Relaxed structures from a DFT study of randomly placed interstitial N atoms in Ti (P63/mmc); 3.1 per 100 lattice sites

They can include metastable forms, forms that only their symmetry keeps from distorting, and reference structures, such as a clean host or a free molecule. Many lattices were held, and may come from another functional. Learned potentials proposed many of the starting structures, and made any amorphous part.

A periodic cell (6 N and 192 Ti atoms), relaxed in PBEsol with the lattice free:
198
Lattice="11.6258 0.0011 9.2371 -5.8146 -10.0536 9.238 5.809 -10.046 -9.2332" pbc="T T T"
Ti 4.358 -9.215 -5.767
Ti 5.817 -11.722 -5.735
Ti 7.265 -9.173 -5.749
Ti 2.902 -13.397 -3.457
Ti 5.799 -13.407 -3.464
Ti 4.341 -10.882 -3.455
Ti 7.257 -10.867 -3.472
Ti 10.169 -10.892 -3.458
Ti 2.902 -8.378 -3.455
Ti 5.793 -8.373 -3.465
Ti 8.718 -8.373 -3.465
Ti 4.365 -5.855 -3.47
Ti 2.898 -16.745 -1.158
Ti 1.442 -14.243 -1.153
Ti 4.354 -14.246 -1.153
Ti 7.262 -14.247 -1.16
Ti 5.812 -11.713 -1.155
Ti 8.691 -11.728 -1.172
Ti 11.641 -11.714 -1.184
Ti 4.361 -9.198 -1.153
Ti 7.263 -9.191 -1.159
Ti 10.179 -9.203 -1.176
Ti 13.074 -9.212 -1.188
Ti 2.916 -6.697 -1.154
Ti 8.715 -6.694 -1.154
Ti 1.452 -4.191 -1.151
Ti 2.884 -11.713 -1.148
Ti 1.453 -9.199 -1.147
Ti 5.813 -6.693 -1.149
Ti 4.345 -4.201 -1.136
N 11.632 -10.042 -0.006
Ti -0.005 -18.43 1.146
Ti 2.896 -18.429 1.149
Ti 1.449 -15.922 1.142
Ti 4.357 -15.938 1.125
Ti 7.257 -15.919 1.144
Ti 0.002 -13.405 1.145
Ti 2.916 -13.402 1.121
Ti 5.806 -13.394 1.118
Ti 8.723 -13.407 1.124
Ti 11.605 -13.428 1.142
Ti 1.424 -10.877 1.13
Ti 4.354 -10.895 1.123
Ti 7.263 -10.859 1.11
Ti 15.962 -10.875 1.141
Ti 1.451 -5.889 1.126
Ti 10.183 -5.861 1.142
Ti 0.004 -3.346 1.124
Ti 2.891 -3.346 1.125
Ti 1.448 -0.846 1.124
Ti 10.201 -10.908 1.158
Ti 13.085 -10.869 1.18
Ti -0.007 -8.374 1.159
Ti 2.906 -8.378 1.151
Ti 5.81 -8.376 1.153
Ti 8.688 -8.363 1.181
Ti 11.632 -8.385 1.18
Ti 14.552 -8.354 1.178
Ti 4.358 -5.871 1.152
Ti 7.264 -5.87 1.156
Ti 5.793 -3.364 1.153
N 4.359 -12.563 2.305
N 10.159 -12.575 2.323
N 1.448 -2.512 2.31
Ti 4.355 -19.258 3.469
Ti -0.011 -16.751 3.453
Ti 2.914 -16.746 3.461
Ti 5.812 -16.747 3.468
Ti 8.714 -16.745 3.467
Ti 1.427 -14.262 3.485
Ti 7.264 -14.255 3.512
Ti -1.467 -14.235 3.462
Ti 4.365 -14.229 3.49
Ti 10.171 -14.229 3.51
Ti 13.102 -14.243 3.491
Ti -0.016 -11.717 3.467
Ti 2.921 -11.718 3.493
Ti 5.804 -11.727 3.494
Ti 8.719 -11.727 3.503
Ti 11.616 -11.733 3.5
Ti 14.537 -11.724 3.484
Ti -1.448 -9.207 3.465
Ti 1.452 -9.199 3.462
Ti 4.357 -9.175 3.489
Ti 7.258 -9.215 3.485
Ti 10.158 -9.179 3.495
Ti 13.089 -9.201 3.477
Ti 0 -6.695 3.467
Ti 2.899 -6.697 3.466
Ti 5.817 -6.694 3.463
Ti 8.695 -6.702 3.498
Ti 11.633 -6.674 3.513
Ti 14.552 -6.701 3.493
Ti -1.47 -4.195 3.486
Ti 1.452 -4.179 3.495
Ti 4.379 -4.198 3.49
Ti 7.269 -4.176 3.471
Ti 10.183 -4.181 3.506
Ti 2.896 -1.677 3.493
Ti 5.815 -1.671 3.47
Ti 1.449 -15.953 5.746
Ti 0.001 -13.394 5.745
Ti 2.88 -13.405 5.741
Ti -1.476 -10.878 5.75
Ti 1.433 -10.895 5.746
Ti 5.806 -18.424 5.774
Ti 8.721 -18.421 5.768
Ti 4.352 -15.924 5.766
Ti 7.267 -15.92 5.774
Ti 10.168 -15.927 5.779
Ti 13.074 -15.921 5.771
Ti -2.901 -13.399 5.774
Ti 5.814 -13.409 5.776
Ti 8.712 -13.399 5.778
Ti 11.64 -13.411 5.78
Ti 4.375 -10.865 5.753
Ti 7.262 -10.887 5.791
Ti 10.167 -10.878 5.784
Ti 13.076 -10.882 5.789
Ti -2.905 -8.381 5.771
Ti -0.004 -8.379 5.768
Ti 2.893 -8.387 5.773
Ti 5.814 -8.374 5.781
Ti 8.711 -8.382 5.793
Ti 11.625 -8.385 5.794
Ti -1.457 -5.872 5.763
Ti 1.447 -5.882 5.773
Ti 4.35 -5.887 5.766
Ti 7.254 -5.861 5.775
Ti 10.155 -5.874 5.78
Ti 13.091 -5.867 5.779
Ti 2.914 -3.369 5.765
Ti 5.811 -3.365 5.763
Ti 8.706 -3.353 5.775
Ti 11.616 -3.337 5.776
Ti 7.282 -0.85 5.767
N 1.449 -12.562 6.932
Ti 10.17 -19.255 8.079
Ti 5.812 -16.731 8.063
Ti 8.724 -16.749 8.078
Ti 11.62 -16.749 8.079
Ti 1.448 -14.23 8.114
Ti 4.366 -14.24 8.113
Ti 7.281 -14.221 8.094
Ti 10.172 -14.237 8.086
Ti -2.894 -11.714 8.09
Ti 0.007 -11.731 8.121
Ti 2.891 -11.719 8.114
Ti 5.808 -11.708 8.092
Ti 8.71 -11.711 8.095
Ti 11.612 -11.724 8.091
Ti -4.359 -9.202 8.073
Ti -1.455 -9.205 8.087
Ti 1.446 -9.188 8.112
Ti 4.358 -9.197 8.098
Ti 7.259 -9.21 8.095
Ti 10.174 -9.207 8.096
Ti -0.003 -6.7 8.074
Ti 2.901 -6.698 8.077
Ti 5.818 -6.697 8.086
Ti 8.715 -6.701 8.089
Ti 11.62 -6.695 8.09
Ti 4.363 -4.201 8.079
Ti 7.279 -4.195 8.076
Ti 10.165 -4.194 8.085
Ti 8.746 -1.692 8.057
Ti 11.621 -1.658 8.088
Ti 7.256 -15.901 10.369
Ti 10.174 -15.909 10.384
Ti 2.889 -13.398 10.373
Ti 5.81 -13.406 10.368
Ti 8.743 -13.387 10.371
Ti -1.445 -10.875 10.382
Ti 1.45 -10.884 10.4
Ti 4.364 -10.885 10.393
Ti 7.262 -10.892 10.396
Ti 10.164 -10.888 10.394
Ti -0.008 -8.379 10.397
Ti 2.902 -8.383 10.394
Ti 5.816 -8.383 10.4
Ti 8.716 -8.382 10.392
Ti 4.353 -5.896 10.367
Ti 7.269 -5.872 10.388
Ti 10.165 -5.864 10.388
Ti 8.714 -3.353 10.388
N 5.812 -15.068 11.557
Ti 7.253 -14.228 12.742
Ti 2.911 -11.721 12.707
Ti 5.811 -11.691 12.732
Ti 8.717 -11.721 12.709
Ti 1.452 -9.209 12.703
Ti 4.355 -9.204 12.699
Ti 7.273 -9.209 12.707
Ti 5.812 -6.696 12.703
Ti 8.722 -6.705 12.697
Ti 4.353 -10.886 15.008
Ti 7.267 -10.896 15.012
Ti 5.813 -8.387 15.003

A periodic cell (6 N and 192 Ti atoms), relaxed in PBEsol with the lattice free:
198
Lattice="-8.7264 10.0599 -4.6159 -2.9068 5.0272 13.8382 11.6281 10.0539 0.0003" pbc="T T T"
Ti -7.287 9.224 -3.453
Ti -5.817 11.73 -3.466
Ti -2.901 11.732 -3.465
Ti -4.361 14.236 -3.468
Ti -1.461 14.24 -3.462
Ti 2.9 16.758 -3.458
Ti -0.01 16.731 -3.433
Ti 1.434 19.263 -3.441
N 4.352 12.569 -2.307
Ti -2.901 3.382 -1.175
Ti -1.455 5.869 -1.151
Ti -5.811 8.389 -1.152
Ti -7.248 10.892 -1.158
Ti -4.356 10.903 -1.156
Ti -1.453 10.903 -1.157
Ti 7.283 10.891 -1.168
Ti -5.815 13.408 -1.167
Ti -2.908 13.412 -1.158
Ti -0.003 13.419 -1.154
Ti -0.013 18.418 -1.158
Ti -4.365 5.882 -1.148
Ti 1.447 5.866 -1.149
Ti -2.905 8.389 -1.149
Ti -0.004 8.381 -1.146
Ti 2.896 8.38 -1.142
Ti 1.428 10.885 -1.128
Ti 4.353 10.904 -1.126
Ti 2.91 13.408 -1.124
Ti 5.797 13.409 -1.132
Ti -1.465 15.919 -1.148
Ti 1.45 15.927 -1.141
Ti 4.359 15.947 -1.126
Ti 2.916 18.429 -1.149
N 8.725 10.048 -0.002
Ti -1.439 4.197 1.145
Ti 1.461 4.193 1.145
Ti -2.903 6.707 1.146
Ti 0.002 6.7 1.149
Ti -7.276 9.213 1.14
Ti -4.366 9.215 1.148
Ti -1.452 9.218 1.144
Ti -8.724 11.736 1.121
Ti -5.812 11.726 1.14
Ti -2.911 11.723 1.141
Ti -0.012 11.731 1.149
Ti 2.884 11.721 1.149
Ti -4.359 14.239 1.14
Ti -1.463 14.24 1.147
Ti -7.244 14.256 1.117
Ti 4.347 14.27 1.145
Ti -2.919 16.754 1.149
Ti 1.439 19.243 1.13
Ti 0.028 1.686 1.168
Ti 2.908 6.692 1.152
Ti 5.81 6.688 1.163
Ti 1.458 9.206 1.159
Ti 4.356 9.191 1.161
Ti 7.274 9.205 1.173
Ti 5.789 11.727 1.176
Ti 8.732 11.712 1.182
Ti 1.433 14.247 1.154
Ti 7.277 14.271 1.154
Ti -0.012 16.748 1.159
Ti 2.893 16.755 1.159
Ti 5.807 16.764 1.151
Ti -1.465 19.24 1.182
N -10.162 12.573 2.308
Ti -4.365 5.902 3.437
Ti -1.454 5.889 3.444
Ti -4.353 10.897 3.45
Ti 4.341 10.869 3.437
Ti 7.254 10.899 3.433
Ti 10.214 10.878 3.439
Ti -2.911 13.402 3.449
Ti 5.822 13.412 3.424
Ti 8.702 13.426 3.435
Ti 0.016 3.364 3.452
Ti 1.449 5.879 3.459
Ti 4.351 5.857 3.461
Ti -5.816 8.391 3.452
Ti -2.908 8.389 3.451
Ti -0.009 8.385 3.452
Ti 2.91 8.372 3.463
Ti 5.803 8.367 3.464
Ti -7.247 10.881 3.482
Ti -1.466 10.888 3.451
Ti 1.445 10.883 3.463
Ti -8.739 13.421 3.49
Ti -5.802 13.424 3.456
Ti -0.016 13.414 3.454
Ti 2.918 13.418 3.451
Ti -4.366 15.925 3.458
Ti -1.461 15.927 3.455
Ti 1.452 15.932 3.457
Ti 4.357 15.943 3.464
Ti -2.921 18.43 3.464
Ti -0.002 18.434 3.469
Ti 2.898 18.441 3.46
Ti 1.449 20.956 3.485
N 7.252 12.57 4.606
Ti -1.424 4.189 5.744
Ti -4.359 9.218 5.75
Ti 1.456 9.187 5.742
Ti -8.704 11.734 5.741
Ti -5.819 11.74 5.741
Ti 0.005 11.721 5.737
Ti 2.891 11.723 5.74
Ti -7.253 14.245 5.737
Ti -1.478 14.247 5.735
Ti 1.446 14.225 5.727
Ti -10.192 14.279 5.739
Ti -4.34 14.252 5.739
Ti 4.359 19.248 5.739
Ti -2.91 6.704 5.757
Ti -0.002 6.708 5.754
Ti 2.914 6.699 5.767
Ti -1.458 9.209 5.757
Ti 4.363 9.209 5.773
Ti -2.906 11.721 5.753
Ti 5.811 11.735 5.796
Ti 8.722 11.763 5.765
Ti 7.238 14.243 5.79
Ti 4.354 14.269 5.763
Ti -0.006 16.749 5.753
Ti -5.81 16.761 5.757
Ti -2.907 16.759 5.761
Ti 2.898 16.76 5.756
Ti 5.816 16.772 5.773
Ti -4.362 19.266 5.767
Ti -1.46 19.264 5.762
Ti 1.448 19.259 5.764
Ti -0.02 21.775 5.757
N -7.266 12.581 6.923
N 1.445 12.565 6.918
Ti 0.017 23.459 8.048
Ti -1.455 5.907 8.09
Ti 1.454 5.883 8.065
Ti -5.808 8.393 8.073
Ti -2.911 8.386 8.063
Ti 0.003 8.39 8.075
Ti 2.901 8.381 8.082
Ti -7.273 10.918 8.107
Ti -4.347 10.89 8.098
Ti -1.48 10.888 8.099
Ti 1.444 10.907 8.114
Ti 4.364 10.875 8.104
Ti 7.247 10.871 8.089
Ti -8.709 13.424 8.104
Ti -5.824 13.416 8.108
Ti -2.915 13.411 8.08
Ti -0.003 13.403 8.096
Ti 2.891 13.404 8.095
Ti 5.8 13.417 8.08
Ti 8.736 13.413 8.094
Ti -4.358 15.928 8.073
Ti -1.469 15.918 8.067
Ti 1.455 15.936 8.087
Ti 4.377 15.931 8.069
Ti 7.269 15.944 8.085
Ti -7.266 15.958 8.093
Ti -5.814 18.446 8.068
Ti -2.913 18.437 8.069
Ti -0.018 18.44 8.067
Ti 2.925 18.446 8.074
Ti -1.459 20.957 8.065
Ti 1.429 20.955 8.09
Ti 0 16.762 10.349
Ti 2.888 16.763 10.346
Ti -1.473 19.284 10.348
Ti 1.447 19.257 10.342
Ti -2.899 6.714 10.375
Ti 0.013 6.706 10.374
Ti -4.349 9.217 10.371
Ti -1.451 9.207 10.37
Ti 1.455 9.2 10.387
Ti -8.746 11.733 10.375
Ti -5.804 11.727 10.386
Ti -2.91 11.737 10.385
Ti -0.017 11.719 10.389
Ti 2.922 11.712 10.388
Ti 5.812 11.717 10.381
Ti -1.472 14.247 10.381
Ti 1.441 14.225 10.356
Ti 4.35 14.243 10.384
Ti 7.266 14.243 10.385
Ti -7.274 14.258 10.381
Ti -4.352 14.254 10.385
Ti -2.909 16.761 10.37
Ti 5.817 16.771 10.377
Ti 4.377 19.274 10.364
Ti -1.45 5.875 12.685
Ti -2.902 8.385 12.679
Ti -0.004 8.387 12.684
Ti 1.451 10.892 12.694
Ti 4.365 10.891 12.693
Ti 2.883 13.392 12.669
Ti 5.814 13.411 12.652
Ti 7.267 15.915 12.658

A periodic cell (6 N and 192 Ti atoms), relaxed in PBEsol with the lattice free:
198
Lattice="1.4505 -2.5132 13.8402 -13.0819 -7.5442 0.0022 7.2651 -12.5679 -4.615" pbc="T T T"
Ti -4.326 -15.962 -3.46
Ti -1.438 -15.914 -3.489
Ti 1.46 -15.93 -3.464
Ti 0.023 -13.399 -3.492
Ti 2.911 -13.41 -3.47
Ti 5.805 -13.417 -3.458
Ti 4.364 -10.904 -3.467
Ti -5.808 -18.453 -3.438
Ti -2.924 -18.474 -3.449
N -2.889 -15.099 -2.306
Ti -4.365 -19.285 -1.15
Ti -7.312 -14.242 -1.19
Ti -4.327 -14.226 -1.168
Ti 1.467 -14.245 -1.159
Ti 4.36 -14.247 -1.155
Ti -5.833 -11.758 -1.152
Ti -8.731 -11.725 -1.194
Ti -2.93 -11.706 -1.186
Ti 0.008 -11.741 -1.153
Ti 2.916 -11.738 -1.165
Ti 5.802 -11.745 -1.156
Ti -7.267 -9.19 -1.181
Ti -4.373 -9.185 -1.188
Ti -1.462 -9.195 -1.159
Ti 1.458 -9.208 -1.158
Ti 4.351 -9.232 -1.163
Ti -0.006 -6.678 -1.158
Ti 2.874 -6.702 -1.19
Ti 1.447 -4.176 -1.165
Ti -5.857 -16.771 -1.133
Ti -2.89 -16.762 -1.118
Ti 0.026 -16.77 -1.121
Ti -1.442 -14.263 -1.127
Ti -2.907 -6.685 -1.15
N -7.307 -12.567 0.005
N -4.354 -12.554 0.013
Ti 0.024 -13.428 1.137
Ti 2.913 -13.409 1.142
Ti -1.432 -10.889 1.137
Ti 1.458 -10.878 1.124
Ti 4.367 -10.898 1.145
Ti -2.935 -8.364 1.126
Ti 0.003 -8.38 1.119
Ti 2.922 -8.366 1.128
Ti -5.817 -18.457 1.156
Ti -2.91 -18.464 1.17
Ti -7.273 -15.953 1.2
Ti -4.382 -15.962 1.181
Ti -1.443 -15.942 1.157
Ti 1.458 -15.921 1.154
Ti -8.731 -13.403 1.204
Ti -5.831 -13.374 1.163
Ti -2.917 -13.404 1.193
Ti 5.808 -13.416 1.152
Ti -10.213 -10.89 1.183
Ti -7.308 -10.895 1.209
Ti -4.352 -10.893 1.209
Ti -11.638 -8.41 1.184
Ti -8.715 -8.382 1.169
Ti -5.824 -8.378 1.165
Ti -7.267 -5.871 1.161
Ti -4.366 -5.866 1.162
Ti -1.461 -5.866 1.155
Ti 1.442 -5.861 1.159
Ti -2.913 -3.357 1.151
Ti -0.015 -3.36 1.154
N 0.006 -10.045 2.303
Ti 5.814 -11.733 3.449
Ti -4.363 -19.279 3.452
Ti -1.449 -19.266 3.465
Ti -5.827 -16.78 3.477
Ti -2.908 -16.761 3.46
Ti 0.012 -16.761 3.461
Ti 2.912 -16.758 3.46
Ti -7.282 -14.269 3.473
Ti -4.375 -14.276 3.463
Ti -1.438 -14.267 3.472
Ti 1.469 -14.251 3.461
Ti 4.361 -14.252 3.454
Ti 7.263 -14.246 3.45
Ti -8.75 -11.724 3.476
Ti -5.831 -11.724 3.469
Ti -2.927 -11.73 3.495
Ti 0.015 -11.708 3.491
Ti 2.934 -11.746 3.476
Ti -10.164 -9.211 3.47
Ti -7.261 -9.199 3.486
Ti -4.364 -9.188 3.478
Ti -1.446 -9.204 3.479
Ti 1.44 -9.207 3.49
Ti 4.344 -9.218 3.474
Ti -8.705 -6.711 3.477
Ti -5.811 -6.698 3.47
Ti -2.911 -6.692 3.473
Ti -0.009 -6.67 3.492
Ti 2.891 -6.704 3.476
Ti -4.354 -4.19 3.465
Ti -1.461 -4.185 3.462
Ti 1.445 -4.179 3.466
Ti -0.003 -1.678 3.464
Ti -1.451 -15.944 5.736
Ti -0.013 -13.41 5.744
Ti -1.465 -10.901 5.743
Ti 1.49 -10.889 5.746
Ti -4.383 -20.964 5.759
Ti -5.825 -18.445 5.758
Ti -2.915 -18.432 5.759
Ti 0.013 -18.433 5.755
Ti -7.273 -15.925 5.777
Ti -4.376 -15.928 5.762
Ti 1.462 -15.922 5.752
Ti 4.361 -15.923 5.766
Ti -8.721 -13.409 5.777
Ti -5.818 -13.412 5.76
Ti -2.901 -13.413 5.75
Ti 2.91 -13.414 5.76
Ti 5.801 -13.41 5.751
Ti -10.184 -10.895 5.78
Ti -7.279 -10.894 5.778
Ti -4.39 -10.878 5.757
Ti 4.369 -10.891 5.767
Ti -11.633 -8.398 5.777
Ti -8.724 -8.387 5.783
Ti -5.818 -8.377 5.779
Ti -2.919 -8.371 5.774
Ti -0.007 -8.362 5.767
Ti 2.915 -8.367 5.776
Ti -7.269 -5.877 5.777
Ti -4.37 -5.868 5.767
Ti -1.465 -5.865 5.775
Ti 1.455 -5.866 5.775
Ti -2.909 -3.358 5.767
Ti -0.011 -3.365 5.767
N -1.453 -12.561 6.923
Ti -4.359 -19.286 8.037
Ti -1.462 -19.29 8.04
Ti -2.92 -16.742 8.048
Ti 7.242 -14.258 8.037
Ti -5.833 -16.773 8.058
Ti 2.911 -16.762 8.067
Ti 0.016 -16.748 8.065
Ti -7.272 -14.244 8.066
Ti -4.389 -14.249 8.092
Ti -1.454 -14.222 8.104
Ti 1.474 -14.245 8.094
Ti 4.356 -14.243 8.073
Ti -8.723 -11.728 8.069
Ti -5.824 -11.727 8.067
Ti -2.906 -11.728 8.097
Ti -0.009 -11.723 8.105
Ti 2.91 -11.726 8.081
Ti 5.806 -11.734 8.06
Ti -10.172 -9.216 8.07
Ti -7.259 -9.218 8.071
Ti -4.363 -9.208 8.082
Ti -1.46 -9.185 8.105
Ti 1.454 -9.207 8.08
Ti 4.35 -9.214 8.068
Ti -5.812 -6.703 8.075
Ti -2.91 -6.7 8.079
Ti 0.001 -6.693 8.08
Ti 2.906 -6.696 8.076
Ti -1.455 -4.189 8.076
Ti 1.451 -4.185 8.069
N -2.918 -20.138 9.209
Ti -5.84 -18.445 10.392
Ti -7.292 -15.922 10.369
Ti -4.394 -15.928 10.357
Ti -1.439 -15.944 10.351
Ti -8.743 -13.402 10.37
Ti -5.833 -13.383 10.377
Ti -2.93 -13.396 10.378
Ti 0.031 -13.395 10.371
Ti 2.921 -13.398 10.38
Ti -10.184 -10.917 10.368
Ti -7.289 -10.898 10.373
Ti -4.387 -10.873 10.376
Ti -1.454 -10.879 10.373
Ti 1.469 -10.877 10.382
Ti 4.367 -10.894 10.37
Ti -8.706 -8.391 10.367
Ti -5.813 -8.378 10.379
Ti -2.918 -8.379 10.393
Ti -0.002 -8.376 10.38
Ti 2.896 -8.372 10.373
Ti -4.36 -5.865 10.372
Ti -1.462 -5.874 10.376
Ti 1.442 -5.866 10.377
Ti -0.004 -3.364 10.374
Ti -10.172 -9.22 12.632
Ti -8.727 -11.728 12.684
Ti -7.241 -9.224 12.655
Ti -4.356 -9.211 12.698
Ti -5.79 -6.709 12.675
Ti -2.907 -6.698 12.686
Ti -0.003 -6.693 12.682
Ti -1.452 -4.192 12.684
Ti 1.454 -4.189 12.68
